Relaxed structures: P63/mcm Zr5Ge3(10-10) on Pnma CoB(210)

2 cells of Zr5Ge3(10-10) on 3 of CoB(210), with [1-210] along [1-20]; the film is strained by +4.0% and −1.5% in the plane and −0.2% along its normal. The learned potential PET-MAD placed the film on the substrate, for up to three pairs of terminations. DFT then relaxed up to 6 Å on each side of the interface, with the rest of the substrate held and the rest of the film rigid, and the same atoms of each slab alone.

The interface (72 B, 72 Co, 24 Ge and 40 Zr atoms), relaxed in r2SCAN+rVV10:
208
Lattice="0 7.941 0 -11.6399 0 0 0 0 38.4" pbc="T T F"
B -10.227 2.435 7.072
B -6.347 2.435 7.072
B -2.467 2.435 7.072
B -11.115 6.405 7.074
B -7.235 6.405 7.074
B -3.355 6.405 7.074
Co -10.224 0.378 7.29
Co -6.344 0.378 7.29
Co -2.464 0.378 7.29
Co -11.117 4.349 7.289
Co -7.237 4.349 7.289
Co -3.357 4.349 7.289
Co -8.257 1.994 7.608
Co -4.377 1.994 7.608
Co -0.497 1.994 7.608
B -9.198 3.846 7.552
B -5.318 3.846 7.552
B -1.438 3.846 7.552
Co -9.202 5.965 7.607
Co -5.322 5.965 7.607
Co -1.442 5.965 7.607
B -8.263 7.818 7.552
B -4.383 7.818 7.552
B -0.503 7.818 7.552
B -11.171 0.764 8.964
B -7.291 0.764 8.964
B -3.411 0.764 8.964
B -10.17 4.734 8.962
B -6.29 4.734 8.962
B -2.41 4.734 8.962
Co -10.19 2.655 9.129
Co -6.31 2.655 9.129
Co -2.43 2.655 9.129
Co -11.15 6.626 9.129
Co -7.27 6.626 9.129
Co -3.39 6.626 9.129
Co -9.2 0.284 9.555
Co -5.32 0.284 9.555
Co -1.44 0.284 9.555
Co -8.26 4.254 9.555
Co -4.38 4.254 9.555
Co -0.5 4.254 9.555
B -8.247 2.159 9.655
B -4.367 2.159 9.655
B -0.487 2.159 9.655
B -9.214 6.129 9.654
B -5.334 6.129 9.654
B -1.454 6.129 9.654
B -11.159 3.077 10.92
B -7.279 3.077 10.92
B -3.399 3.077 10.92
B -10.181 7.047 10.92
B -6.301 7.047 10.92
B -2.421 7.047 10.92
Co -11.152 0.973 11.058
Co -7.272 0.973 11.058
Co -3.393 0.973 11.058
Co -10.186 4.943 11.057
Co -6.306 4.943 11.057
Co -2.426 4.943 11.057
Co -9.206 2.596 11.475
Co -5.326 2.596 11.475
Co -1.446 2.596 11.475
Co -8.254 6.566 11.475
Co -4.374 6.566 11.475
Co -0.494 6.566 11.475
B -9.213 0.478 11.632
B -5.333 0.478 11.632
B -1.453 0.478 11.632
B -8.247 4.449 11.632
B -4.367 4.449 11.632
B -0.487 4.449 11.632
B -10.187 1.429 12.864
B -6.307 1.429 12.864
B -2.427 1.429 12.864
B -11.153 5.4 12.864
B -7.273 5.4 12.864
B -3.393 5.4 12.864
Co -11.146 3.282 13.022
Co -7.266 3.282 13.022
Co -3.386 3.282 13.022
Co -10.194 7.252 13.022
Co -6.314 7.252 13.022
Co -2.434 7.252 13.022
Co -8.253 0.954 13.428
Co -4.37 0.959 13.446
Co -0.508 0.963 13.429
Co -9.192 4.925 13.407
Co -5.313 4.939 13.435
Co -1.456 4.93 13.425
B -9.211 2.798 13.579
B -5.346 2.806 13.559
B -1.459 2.801 13.596
B -8.238 6.777 13.584
B -4.352 6.778 13.592
B -0.498 6.787 13.578
B -10.178 3.745 14.782
B -6.309 3.758 14.796
B -2.421 3.754 14.81
B -11.174 7.736 14.803
B -7.26 7.724 14.816
B -3.383 7.728 14.837
Co -11.123 5.615 14.919
Co -10.209 1.635 14.979
Co -6.315 1.635 14.989
Co -2.423 1.633 15.048
Co -7.247 5.604 14.986
Co -3.399 5.616 15.046
Co -4.368 3.246 15.304
Co -8.247 3.249 15.372
Co -0.497 3.264 15.408
Co -5.325 7.231 15.386
Co -1.455 7.23 15.417
Co -9.187 7.258 15.381
B -9.201 5.145 15.484
B -1.471 5.146 15.523
B -8.222 1.154 15.554
B -4.362 1.152 15.596
B -0.511 1.18 15.592
B -5.3 5.117 15.601
Co -10.167 3.938 16.833
B -10.188 6.053 16.781
B -11.162 2.069 16.902
B -7.297 2.051 16.898
B -3.378 2.096 16.904
Co -6.319 3.901 16.905
Co -2.431 3.953 16.944
B -6.279 6.036 16.886
B -2.424 6.046 16.94
Co -11.169 7.909 16.884
Co -7.257 7.875 17.014
Co -3.368 7.904 16.997
B -4.407 3.56 17.202
Co -0.437 5.54 17.199
Co -9.231 1.53 17.348
Co -8.295 5.608 17.302
Co -5.315 1.614 17.365
B -9.26 7.431 17.441
B -5.292 7.455 17.355
B -8.261 3.442 17.472
B -0.462 3.501 17.468
Co -1.424 1.648 17.59
B -1.376 7.379 17.574
Co -4.365 5.576 17.684
Zr -10.069 3.038 19.246
Zr -6.917 4.967 19.268
Zr -1.462 5.052 19.319
Zr -4.008 2.907 19.37
Zr -11.377 7.903 19.497
Zr -2.713 7.928 19.639
Zr -8.443 0.003 19.668
Zr -5.565 0.004 19.658
Ge -1.198 2.386 20.114
Ge -7.006 2.396 20.237
Ge -4.176 5.524 20.206
Ge -9.919 5.6 20.292
Ge -9.939 1.527 21.673
Ge -4.148 1.491 21.733
Ge -7.043 6.407 21.699
Ge -1.176 6.436 21.702
Zr -11.411 3.977 22.088
Zr -8.492 3.962 22.092
Zr -5.573 3.955 22.106
Zr -2.659 3.956 22.087
Zr -1.227 1.017 22.627
Zr -7.029 0.978 22.695
Zr -4.101 6.912 22.669
Zr -9.951 6.973 22.733
Zr -9.94 1.978 24.412
Zr -4.12 1.978 24.412
Ge -7.029 3.088 24.412
Ge -1.209 3.088 24.412
Ge -9.938 4.832 24.412
Ge -4.118 4.832 24.412
Zr -7.029 5.941 24.412
Zr -1.209 5.941 24.412
Zr -7.03 1 26.179
Zr -1.211 1 26.179
Zr -9.94 6.92 26.178
Zr -4.12 6.92 26.178
Zr -11.395 3.96 26.728
Zr -8.486 3.958 26.727
Zr -5.575 3.96 26.728
Zr -2.666 3.958 26.727
Ge -9.937 1.542 27.132
Ge -4.117 1.542 27.132
Ge -7.027 6.374 27.133
Ge -1.207 6.374 27.133
Ge -7.024 2.411 28.674
Ge -1.204 2.411 28.674
Ge -9.934 5.506 28.674
Ge -4.114 5.506 28.674
Zr -11.395 7.928 29.034
Zr -8.486 7.931 29.031
Zr -5.575 7.928 29.034
Zr -2.666 7.931 29.031
Zr -9.944 2.974 29.641
Zr -4.124 2.974 29.641
Zr -7.029 4.944 29.642
Zr -1.209 4.944 29.642
Zr -7.035 1.802 31.299
Zr -1.215 1.802 31.299
Zr -9.945 6.116 31.3
Zr -4.125 6.116 31.3
Ge -9.936 0.926 31.355
Ge -4.116 0.926 31.355
Ge -7.031 6.994 31.355
Ge -1.211 6.994 31.355

The strained slab of P63/mcm Zr5Ge3(10-10) alone (24 Ge and 40 Zr atoms), relaxed in r2SCAN+rVV10:
64
Lattice="0 7.941 0 -11.6399 0 0 0 0 25.6" pbc="T T F"
Zr -9.902 2.814 6.828
Zr -4.076 2.818 6.826
Zr -6.986 5.103 6.829
Zr -1.172 5.099 6.826
Ge -6.989 2.419 7.233
Ge -1.169 2.421 7.248
Ge -9.898 5.497 7.231
Ge -4.08 5.496 7.25
Zr -11.355 7.935 7.313
Zr -8.443 7.929 7.301
Zr -5.532 7.923 7.311
Zr -2.625 7.928 7.319
Ge -9.893 1.503 9.213
Ge -4.084 1.509 9.213
Ge -6.994 6.413 9.214
Ge -1.165 6.407 9.212
Zr -11.354 3.956 9.463
Zr -8.444 3.958 9.463
Zr -5.533 3.96 9.463
Zr -2.624 3.958 9.462
Zr -6.99 1.067 10.018
Zr -1.168 1.064 10.017
Zr -9.897 6.848 10.017
Zr -4.08 6.852 10.018
Zr -9.899 1.977 11.845
Zr -4.08 1.977 11.845
Ge -6.989 3.086 11.845
Ge -1.169 3.086 11.845
Ge -9.898 4.83 11.845
Ge -4.078 4.83 11.845
Zr -6.988 5.939 11.845
Zr -1.169 5.939 11.845
Zr -6.99 0.998 13.612
Zr -1.17 0.998 13.612
Zr -9.9 6.918 13.612
Zr -4.08 6.918 13.612
Zr -11.355 3.959 14.162
Zr -8.445 3.956 14.16
Zr -5.535 3.959 14.162
Zr -2.625 3.956 14.16
Ge -9.896 1.541 14.565
Ge -4.077 1.541 14.565
Ge -6.987 6.372 14.567
Ge -1.167 6.372 14.567
Ge -6.983 2.409 16.107
Ge -1.163 2.409 16.107
Ge -9.893 5.505 16.107
Ge -4.074 5.505 16.107
Zr -11.355 7.927 16.467
Zr -8.446 7.929 16.465
Zr -5.535 7.927 16.467
Zr -2.626 7.929 16.465
Zr -9.904 2.972 17.074
Zr -4.084 2.972 17.074
Zr -6.989 4.943 17.075
Zr -1.169 4.943 17.075
Zr -6.995 1.8 18.733
Zr -1.175 1.8 18.733
Zr -9.905 6.115 18.733
Zr -4.085 6.115 18.733
Ge -9.896 0.925 18.788
Ge -4.076 0.925 18.788
Ge -6.991 6.992 18.788
Ge -1.171 6.992 18.788

The interface (72 B, 72 Co, 24 Ge and 40 Zr atoms), relaxed in r2SCAN+rVV10:
208
Lattice="0 7.941 0 -11.6399 0 0 0 0 38.4" pbc="T T F"
B -10.227 2.435 7.032
B -6.347 2.435 7.032
B -2.467 2.435 7.032
B -11.115 6.405 7.033
B -7.235 6.405 7.033
B -3.355 6.405 7.033
Co -10.224 0.378 7.25
Co -6.344 0.378 7.25
Co -2.464 0.378 7.25
Co -11.117 4.349 7.248
Co -7.237 4.349 7.248
Co -3.357 4.349 7.248
B -9.198 3.846 7.512
B -5.318 3.846 7.512
B -1.438 3.846 7.512
B -8.263 7.818 7.511
B -4.383 7.818 7.511
B -0.503 7.818 7.511
Co -8.257 1.994 7.567
Co -4.377 1.994 7.567
Co -0.497 1.994 7.567
Co -9.202 5.965 7.566
Co -5.322 5.965 7.566
Co -1.442 5.965 7.566
B -11.171 0.764 8.923
B -7.291 0.764 8.923
B -3.411 0.764 8.923
B -10.17 4.734 8.922
B -6.29 4.734 8.922
B -2.41 4.734 8.922
Co -10.19 2.655 9.088
Co -6.31 2.655 9.088
Co -2.43 2.655 9.088
Co -11.15 6.626 9.089
Co -7.27 6.626 9.089
Co -3.39 6.626 9.089
Co -9.2 0.284 9.514
Co -5.32 0.284 9.514
Co -1.44 0.284 9.514
Co -8.26 4.254 9.514
Co -4.38 4.254 9.514
Co -0.5 4.254 9.514
B -8.247 2.159 9.614
B -4.367 2.159 9.614
B -0.487 2.159 9.614
B -9.214 6.129 9.614
B -5.334 6.129 9.614
B -1.454 6.129 9.614
B -11.159 3.077 10.88
B -7.279 3.077 10.88
B -3.399 3.077 10.88
B -10.181 7.047 10.88
B -6.301 7.047 10.88
B -2.421 7.047 10.88
Co -11.152 0.973 11.017
Co -7.272 0.973 11.017
Co -3.393 0.973 11.017
Co -10.186 4.943 11.017
Co -6.306 4.943 11.017
Co -2.426 4.943 11.017
Co -9.206 2.596 11.434
Co -5.326 2.596 11.434
Co -1.446 2.596 11.434
Co -8.254 6.566 11.434
Co -4.374 6.566 11.434
Co -0.494 6.566 11.434
B -9.213 0.478 11.592
B -5.333 0.478 11.592
B -1.453 0.478 11.592
B -8.247 4.449 11.592
B -4.367 4.449 11.592
B -0.487 4.449 11.592
B -10.187 1.429 12.823
B -6.307 1.429 12.823
B -2.427 1.429 12.823
B -11.153 5.4 12.823
B -7.273 5.4 12.823
B -3.393 5.4 12.823
Co -11.146 3.282 12.982
Co -7.266 3.282 12.982
Co -3.386 3.282 12.982
Co -10.194 7.252 12.982
Co -6.314 7.252 12.982
Co -2.434 7.252 12.982
Co -8.251 0.957 13.399
Co -4.378 0.96 13.388
Co -0.493 0.961 13.39
Co -9.198 4.915 13.383
Co -5.329 4.916 13.388
Co -1.449 4.911 13.381
B -9.215 2.808 13.54
B -5.33 2.806 13.547
B -8.234 6.778 13.528
B -4.372 6.777 13.541
B -0.49 6.784 13.531
B -1.45 2.803 13.556
B -10.186 3.747 14.786
B -6.298 3.737 14.793
B -2.429 3.733 14.791
B -11.145 7.725 14.771
B -7.249 7.723 14.778
B -3.392 7.729 14.757
Co -10.185 1.643 14.944
Co -11.135 5.599 14.883
Co -7.266 5.59 14.931
Co -3.388 5.595 14.917
Co -6.299 1.647 14.958
Co -2.43 1.649 14.958
Co -9.192 7.252 15.299
Co -1.417 7.265 15.326
Co -8.248 3.276 15.366
Co -4.363 3.262 15.4
Co -0.49 3.276 15.391
Co -5.333 7.233 15.351
B -8.216 1.162 15.514
B -4.355 1.173 15.513
B -0.454 1.164 15.512
B -9.224 5.126 15.489
B -5.361 5.097 15.501
B -1.478 5.116 15.462
B -2.452 6.016 16.744
B -10.209 6.07 16.734
B -11.164 2.098 16.808
B -7.268 2.069 16.826
B -6.33 6.008 16.79
Co -3.382 7.882 16.832
B -3.379 2.03 16.919
Co -7.277 7.888 16.948
Co -6.299 3.875 17.034
Co -2.401 3.922 16.978
Co -10.2 3.958 16.954
Co -11.125 7.882 16.979
Co -0.506 5.592 17.119
Co -8.279 5.64 17.238
Co -4.389 5.572 17.202
Co -1.438 1.468 17.337
Co -9.207 1.578 17.312
B -9.196 7.467 17.264
Co -5.317 1.49 17.36
B -8.277 3.491 17.379
B -4.349 3.454 17.436
B -1.524 7.317 17.439
B -5.27 7.325 17.46
B -0.504 3.5 17.587
Ge -9.247 4.77 19.129
Ge -0.53 0.012 19.178
Ge -6.298 0.102 19.184
Ge -3.434 4.871 19.158
Zr -10.743 2.355 19.33
Zr -6.322 5.356 19.438
Zr -7.709 2.383 19.451
Zr -2.03 2.515 19.49
Zr -3.464 7.592 19.46
Zr -4.89 2.514 19.638
Zr -0.558 5.226 19.598
Zr -9.215 7.484 19.633
Ge -9.269 1.517 21.685
Ge -3.396 1.465 21.741
Ge -0.463 3.334 21.707
Ge -6.402 3.441 21.736
Zr -9.251 4.435 21.727
Zr -0.537 0.405 21.757
Zr -6.319 0.458 21.774
Zr -3.434 4.462 21.756
Zr -6.333 5.414 23.532
Zr -0.512 5.394 23.508
Zr -9.27 7.417 23.494
Zr -3.401 7.396 23.52
Zr -10.701 2.433 24.035
Zr -7.791 2.436 24.036
Zr -4.881 2.433 24.035
Zr -1.971 2.436 24.036
Ge -6.335 0.01 24.434
Ge -0.515 0.01 24.434
Ge -9.245 4.86 24.433
Ge -3.425 4.86 24.433
Ge -9.244 0.89 25.972
Ge -3.424 0.89 25.972
Ge -6.333 3.981 25.972
Ge -0.513 3.981 25.972
Zr -10.701 6.405 26.369
Zr -7.79 6.406 26.368
Zr -4.881 6.405 26.369
Zr -1.97 6.406 26.368
Zr -6.341 1.433 26.922
Zr -0.521 1.433 26.922
Zr -9.246 3.44 26.924
Zr -3.426 3.44 26.924
Zr -9.244 0.477 28.661
Zr -3.424 0.477 28.661
Zr -6.336 4.396 28.66
Zr -0.516 4.396 28.66
Ge -9.243 5.513 28.708
Ge -3.424 5.513 28.708
Ge -6.336 7.301 28.704
Ge -0.516 7.301 28.704
Zr -6.337 1.444 30.491
Zr -0.517 1.444 30.491
Zr -9.252 3.433 30.497
Zr -3.432 3.433 30.497
Zr -10.705 6.405 30.984
Zr -7.792 6.412 30.984
Zr -4.886 6.405 30.984
Zr -1.972 6.412 30.984
Ge -9.251 0.855 31.39
Ge -3.431 0.855 31.39
Ge -6.338 4.018 31.389
Ge -0.518 4.018 31.389

The strained slab of P63/mcm Zr5Ge3(10-10) alone (24 Ge and 40 Zr atoms), relaxed in r2SCAN+rVV10:
64
Lattice="0 7.941 0 -11.6399 0 0 0 0 25.6" pbc="T T F"
Ge -9.222 4.753 6.612
Ge -3.402 4.753 6.612
Ge -6.311 7.927 6.611
Ge -0.491 7.927 6.611
Zr -10.676 2.369 7.019
Zr -7.766 2.369 7.018
Zr -4.856 2.369 7.019
Zr -1.946 2.369 7.018
Zr -6.311 5.348 7.508
Zr -0.491 5.348 7.508
Zr -9.221 7.331 7.51
Zr -3.401 7.331 7.51
Zr -6.312 0.39 9.342
Zr -0.492 0.39 9.342
Ge -9.221 1.463 9.302
Ge -3.401 1.463 9.302
Ge -6.312 3.275 9.302
Ge -0.492 3.275 9.302
Zr -9.221 4.348 9.342
Zr -3.401 4.348 9.342
Zr -6.312 5.322 11.104
Zr -0.492 5.322 11.104
Zr -9.222 7.357 11.103
Zr -3.402 7.357 11.103
Zr -10.677 2.367 11.633
Zr -7.767 2.37 11.634
Zr -4.857 2.367 11.633
Zr -1.947 2.37 11.634
Ge -9.221 4.794 12.031
Ge -3.402 4.794 12.031
Ge -6.311 7.885 12.031
Ge -0.491 7.885 12.031
Ge -9.22 0.823 13.57
Ge -3.401 0.823 13.57
Ge -6.309 3.914 13.569
Ge -0.49 3.914 13.569
Zr -10.678 6.339 13.966
Zr -7.767 6.34 13.966
Zr -4.858 6.339 13.966
Zr -1.947 6.34 13.966
Zr -6.317 1.367 14.52
Zr -0.497 1.367 14.52
Zr -9.222 3.374 14.522
Zr -3.402 3.374 14.522
Zr -9.22 0.411 16.258
Zr -3.4 0.411 16.258
Zr -6.312 4.33 16.258
Zr -0.492 4.33 16.258
Ge -9.22 5.447 16.305
Ge -3.4 5.447 16.305
Ge -6.312 7.234 16.302
Ge -0.492 7.234 16.302
Zr -6.314 1.377 18.088
Zr -0.494 1.377 18.088
Zr -9.228 3.367 18.095
Zr -3.408 3.367 18.095
Zr -10.682 6.338 18.581
Zr -7.768 6.346 18.582
Zr -4.862 6.338 18.581
Zr -1.948 6.346 18.582
Ge -9.227 0.788 18.987
Ge -3.407 0.788 18.987
Ge -6.314 3.951 18.986
Ge -0.494 3.951 18.986

The interface (72 B, 72 Co, 24 Ge and 40 Zr atoms), relaxed in r2SCAN+rVV10:
208
Lattice="0 7.941 0 -11.6399 0 0 0 0 38.4" pbc="T T F"
B -10.227 2.435 7.118
B -6.347 2.435 7.118
B -2.467 2.435 7.118
B -11.115 6.405 7.12
B -7.235 6.405 7.12
B -3.355 6.405 7.12
Co -10.224 0.378 7.336
Co -6.344 0.378 7.336
Co -2.464 0.378 7.336
Co -11.117 4.349 7.335
Co -7.237 4.349 7.335
Co -3.357 4.349 7.335
B -9.198 3.846 7.598
B -5.318 3.846 7.598
B -1.438 3.846 7.598
B -8.263 7.818 7.598
B -4.383 7.818 7.598
B -0.503 7.818 7.598
Co -8.257 1.994 7.654
Co -4.377 1.994 7.654
Co -0.497 1.994 7.654
Co -9.202 5.965 7.652
Co -5.322 5.965 7.652
Co -1.442 5.965 7.652
B -11.171 0.764 9.009
B -7.291 0.764 9.009
B -3.411 0.764 9.009
B -10.17 4.734 9.008
B -6.29 4.734 9.008
B -2.41 4.734 9.008
Co -10.19 2.655 9.175
Co -6.31 2.655 9.175
Co -2.43 2.655 9.175
Co -11.15 6.626 9.175
Co -7.27 6.626 9.175
Co -3.39 6.626 9.175
Co -9.2 0.284 9.6
Co -5.32 0.284 9.6
Co -1.44 0.284 9.6
Co -8.26 4.254 9.6
Co -4.38 4.254 9.6
Co -0.5 4.254 9.6
B -8.247 2.159 9.701
B -4.367 2.159 9.701
B -0.487 2.159 9.701
B -9.214 6.129 9.7
B -5.334 6.129 9.7
B -1.454 6.129 9.7
B -11.159 3.077 10.966
B -7.279 3.077 10.966
B -3.399 3.077 10.966
B -10.181 7.047 10.966
B -6.301 7.047 10.966
B -2.421 7.047 10.966
Co -11.152 0.973 11.104
Co -7.272 0.973 11.104
Co -3.393 0.973 11.104
Co -10.186 4.943 11.103
Co -6.306 4.943 11.103
Co -2.426 4.943 11.103
Co -9.206 2.596 11.52
Co -5.326 2.596 11.52
Co -1.446 2.596 11.52
Co -8.254 6.566 11.52
Co -4.374 6.566 11.52
Co -0.494 6.566 11.52
B -9.213 0.478 11.678
B -5.333 0.478 11.678
B -1.453 0.478 11.678
B -8.247 4.449 11.678
B -4.367 4.449 11.678
B -0.487 4.449 11.678
B -10.187 1.429 12.91
B -6.307 1.429 12.91
B -2.427 1.429 12.91
B -11.153 5.4 12.91
B -7.273 5.4 12.91
B -3.393 5.4 12.91
Co -11.146 3.282 13.068
Co -7.266 3.282 13.068
Co -3.386 3.282 13.068
Co -10.194 7.252 13.068
Co -6.314 7.252 13.068
Co -2.434 7.252 13.068
Co -4.363 0.942 13.47
Co -8.263 0.953 13.471
Co -0.493 0.951 13.474
Co -9.215 4.925 13.463
Co -5.309 4.926 13.47
Co -1.448 4.927 13.479
B -9.214 2.811 13.631
B -5.329 2.809 13.616
B -1.45 2.813 13.631
B -8.25 6.787 13.626
B -4.359 6.776 13.642
B -0.496 6.779 13.639
B -10.204 3.753 14.868
B -6.304 3.751 14.859
B -2.424 3.759 14.875
B -11.155 7.726 14.863
B -7.27 7.718 14.887
B -3.369 7.705 14.893
Co -10.19 1.64 15.027
Co -6.328 1.628 14.968
Co -2.416 1.641 15.023
Co -11.166 5.63 15.031
Co -7.241 5.608 14.965
Co -3.384 5.605 15.051
Co -8.252 3.282 15.427
Co -4.378 3.277 15.407
Co -0.498 3.287 15.44
Co -9.194 7.271 15.417
B -4.308 1.143 15.543
B -9.269 5.145 15.524
Co -5.315 7.249 15.452
Co -1.451 7.249 15.485
B -8.229 1.163 15.599
B -0.484 1.159 15.586
B -5.348 5.133 15.596
B -1.46 5.129 15.636
B -11.147 2.067 16.828
B -3.379 2.045 16.884
B -7.288 2.101 16.864
B -10.211 6.081 16.903
B -6.328 6.096 16.895
B -2.438 6.082 16.899
Co -2.429 3.881 17.049
Co -10.192 3.973 16.988
Co -6.312 3.953 17.016
Co -11.157 7.872 16.995
Co -8.28 5.653 17.133
Co -7.277 7.918 17.062
Co -3.418 7.885 17.1
Co -5.325 1.64 17.157
Co -1.463 1.521 17.389
Co -9.217 1.582 17.397
Co -4.421 5.6 17.395
Co -0.509 5.587 17.416
B -4.388 3.437 17.492
B -8.264 3.526 17.524
B -0.476 3.394 17.553
B -9.233 7.449 17.624
B -5.343 7.442 17.551
B -1.412 7.43 17.712
Zr -11.198 1.405 19.224
Ge -2.415 2.707 19.273
Ge -11.247 4.31 19.348
Ge -5.396 4.33 19.313
Zr -2.515 5.554 19.287
Zr -5.469 1.381 19.405
Ge -8.416 2.582 19.441
Zr -8.278 5.366 19.373
Zr -2.48 0.525 20.946
Zr -8.351 0.451 21.029
Zr -11.276 6.416 21.025
Zr -5.369 6.404 21.049
Zr -6.857 3.435 21.61
Zr -3.946 3.445 21.562
Zr -1.05 3.471 21.621
Zr -9.794 3.462 21.663
Ge -11.239 1.029 21.997
Ge -2.505 5.906 22.013
Ge -5.396 1.018 22.066
Ge -8.313 5.872 22.059
Ge -8.313 1.893 23.543
Ge -2.514 1.897 23.528
Ge -5.401 4.995 23.544
Ge -11.246 5.016 23.553
Zr -9.78 7.426 23.949
Zr -1.046 7.436 23.941
Zr -6.865 7.418 23.966
Zr -3.954 7.416 23.957
Zr -11.231 2.441 24.499
Zr -5.411 2.441 24.499
Zr -8.321 4.462 24.5
Zr -2.501 4.462 24.5
Ge -11.23 0.354 26.267
Ge -5.41 0.354 26.267
Zr -8.321 1.462 26.267
Zr -2.501 1.462 26.267
Zr -11.232 5.441 26.267
Zr -5.412 5.441 26.267
Ge -8.321 6.55 26.267
Ge -2.501 6.55 26.267
Zr -11.235 2.427 28.008
Zr -5.415 2.427 28.008
Zr -8.329 4.477 28.008
Zr -2.509 4.477 28.008
Zr -9.778 7.423 28.63
Zr -6.869 7.424 28.631
Zr -3.958 7.423 28.63
Zr -1.049 7.424 28.631
Ge -8.32 1.947 28.93
Ge -2.5 1.947 28.93
Ge -11.231 4.957 28.928
Ge -5.411 4.957 28.928
Ge -11.229 1.044 30.642
Ge -5.409 1.044 30.642
Ge -8.318 5.862 30.64
Ge -2.498 5.862 30.64
Zr -9.779 3.456 30.882
Zr -6.865 3.455 30.884
Zr -3.959 3.456 30.882
Zr -1.045 3.455 30.884
Zr -8.325 0.563 31.296
Zr -2.505 0.563 31.296
Zr -11.233 6.343 31.297
Zr -5.413 6.343 31.297

The strained slab of P63/mcm Zr5Ge3(10-10) alone (24 Ge and 40 Zr atoms), relaxed in r2SCAN+rVV10:
64
Lattice="0 7.941 0 -11.6399 0 0 0 0 25.6" pbc="T T F"
Ge -8.298 2.585 6.794
Ge -2.478 2.585 6.794
Ge -11.208 4.327 6.794
Ge -5.388 4.327 6.794
Zr -11.208 1.576 6.883
Zr -5.388 1.576 6.883
Zr -8.298 5.336 6.884
Zr -2.478 5.335 6.884
Zr -8.297 0.494 8.517
Zr -2.477 0.494 8.518
Zr -11.207 6.418 8.518
Zr -5.387 6.418 8.518
Zr -9.753 3.456 9.122
Zr -6.843 3.456 9.121
Zr -3.933 3.456 9.122
Zr -1.023 3.456 9.121
Ge -11.207 1.02 9.506
Ge -5.387 1.02 9.506
Ge -8.297 5.891 9.506
Ge -2.477 5.891 9.506
Ge -8.297 1.903 11.039
Ge -2.477 1.903 11.039
Ge -11.207 5.008 11.039
Ge -5.387 5.008 11.039
Zr -9.753 7.426 11.446
Zr -6.843 7.426 11.447
Zr -3.933 7.426 11.446
Zr -1.023 7.426 11.446
Zr -11.207 2.445 11.99
Zr -5.387 2.445 11.99
Zr -8.297 4.466 11.991
Zr -2.478 4.466 11.991
Ge -11.206 0.358 13.758
Ge -5.386 0.358 13.758
Zr -8.297 1.466 13.758
Zr -2.477 1.466 13.758
Zr -11.208 5.445 13.758
Zr -5.388 5.445 13.758
Ge -8.297 6.554 13.758
Ge -2.478 6.554 13.758
Zr -11.211 2.431 15.499
Zr -5.391 2.431 15.499
Zr -8.305 4.481 15.498
Zr -2.485 4.481 15.498
Zr -9.754 7.427 16.121
Zr -6.845 7.428 16.122
Zr -3.934 7.427 16.121
Zr -1.025 7.428 16.122
Ge -8.296 1.951 16.421
Ge -2.477 1.951 16.421
Ge -11.207 4.961 16.419
Ge -5.387 4.961 16.419
Ge -11.205 1.048 18.133
Ge -5.385 1.048 18.133
Ge -8.294 5.867 18.131
Ge -2.474 5.867 18.131
Zr -9.755 3.46 18.373
Zr -6.841 3.459 18.375
Zr -3.936 3.46 18.373
Zr -1.022 3.459 18.375
Zr -8.301 0.567 18.787
Zr -2.481 0.567 18.787
Zr -11.209 6.347 18.788
Zr -5.389 6.347 18.788
